Relaxed point defects in W3TeGa2Li2O16 (P2)

Each is one defect in a periodic cell, named by the atoms that it adds and removes. Nearby atoms may have rearranged, and its site needn't be the most stable one. Unless it was free, the lattice is the bulk crystal's, which may come from another functional.

One O vacancy (Ga8Li8O63Te4W12), relaxed in r2SCAN:
95
Lattice="-9.1901 -5.6609 0.0076 18.3801 0 -0.0153 -0.1607 5.6609 9.7615" pbc="T T T"
W 0.027 -4.68 0.036
W -4.618 -4.615 0.02
Ga -2.265 -1.982 0.04
Ga 6.9 -1.928 0.033
O -3.422 -3.503 0.744
O 1.206 -3.532 0.697
O 5.754 -3.523 0.709
O 10.359 -3.529 0.736
O 10.266 -0.698 0.752
O 1.064 -0.702 0.867
O 5.644 -0.669 0.894
O 14.821 -0.736 0.875
O 12.801 0.549 1.518
O 17.38 0.489 1.505
O 3.612 0.562 1.526
O -1.219 -2.221 1.649
O 7.878 -2.236 1.586
O 3.383 -2.11 1.599
O 12.492 -2.125 1.647
O 8.282 0.41 1.566
Li -6.821 -3.965 2.396
Li 2.239 -3.821 2.439
Li 6.813 -3.797 2.415
Te 9.196 -1.18 2.443
Te -0.05 -1.004 2.43
W 4.549 -1.043 2.444
W 13.72 -1.044 2.41
Li -2.298 -3.906 2.452
O 1.126 -2.184 3.247
O -3.5 -2.097 3.294
O 5.707 -2.113 3.29
O 0.888 0.541 3.315
O 5.448 0.58 3.346
O 14.616 0.55 3.344
O 10.109 0.581 3.36
O -1.153 -0.668 4.001
O 3.428 -0.671 3.988
O 8.005 -0.653 4.025
O 12.579 -0.707 4.002
O 17.106 2.154 4.115
O 3.289 2.202 4.161
O 7.892 2.154 4.159
O 12.503 2.178 4.158
W 9.111 1.032 4.818
Ga -2.353 -1.953 4.902
Ga 2.182 -1.943 4.85
Ga 6.835 -1.882 4.915
W -0.095 1.051 4.856
W 4.492 1.051 4.876
W 13.689 1.057 4.877
Ga -6.818 -1.912 5.069
O 1.12 2.219 5.445
O 10.286 2.141 5.581
O 5.688 2.164 5.595
O 14.898 2.166 5.579
O 0.985 -0.668 5.737
O 10.201 -0.731 5.721
O -3.605 -0.694 5.779
O 5.57 -0.662 5.763
O -1.051 0.541 6.398
O 8.158 0.489 6.421
O 3.532 0.572 6.399
O 12.734 0.556 6.401
O 17.088 3.435 6.494
O 7.891 3.472 6.492
O 12.496 3.556 6.471
O 3.367 3.501 6.612
Te -0.122 -0.998 7.31
W 4.48 -1.035 7.316
Te 9.064 -1.006 7.3
Li 2.174 1.807 7.342
Li 6.791 1.806 7.307
Li 11.339 1.848 7.283
Li -2.396 1.866 7.345
W -4.649 -0.995 7.363
O 1.052 3.449 8.108
O 10.23 3.439 8.091
O 14.831 3.542 8.144
O 0.808 0.516 8.196
O 10.017 0.496 8.229
O -3.787 0.589 8.246
O 5.386 0.566 8.224
O 5.673 3.559 8.182
O 17.155 4.934 8.875
O 3.38 4.988 8.89
O 7.949 4.958 8.855
O 12.555 4.972 8.853
O 7.819 2.095 9.031
O 3.224 2.16 9.042
O -1.376 2.071 9.113
O 12.413 2.175 9.051
W 4.407 1.028 9.749
W 9.024 1.026 9.747
Ga 2.116 3.721 9.711
Ga 11.296 3.734 9.685
